Relaxed structures from a DFT study of the gas-phase protolysis MoO2Cl2 + H2O2 → MoO2(OOH)Cl + HCl

They can include metastable forms and fragments. Learned potentials proposed many of the starting structures.

A free molecule (1 Cl, 1 H, 1 Mo and 4 O atoms, singlet), relaxed in ωB97X-D3(BJ):
7
pbc="F F F"
Mo 0.083 0.615 0.374
Cl 2.196 0.207 1.054
O -0.119 2.264 0.312
O -1.019 0.02 1.47
O -0.397 -0.001 -1.376
O 0.047 -1.309 -0.963
H -0.79 -1.797 -0.871

The reactants' complex (2 Cl, 2 H, 1 Mo and 4 O atoms, singlet), relaxed in ωB97X-D3(BJ):
9
pbc="F F F"
Mo 0.709 0.685 -0.709
Cl 0.046 2.322 0.722
Cl -0.663 -0.004 -2.35
O 1.924 1.443 -1.535
O 1.464 -0.596 0.05
O -0.994 -1.732 0.895
H -0.027 -1.809 0.771
O -1.194 -0.348 0.634
H -1.265 0.038 1.522
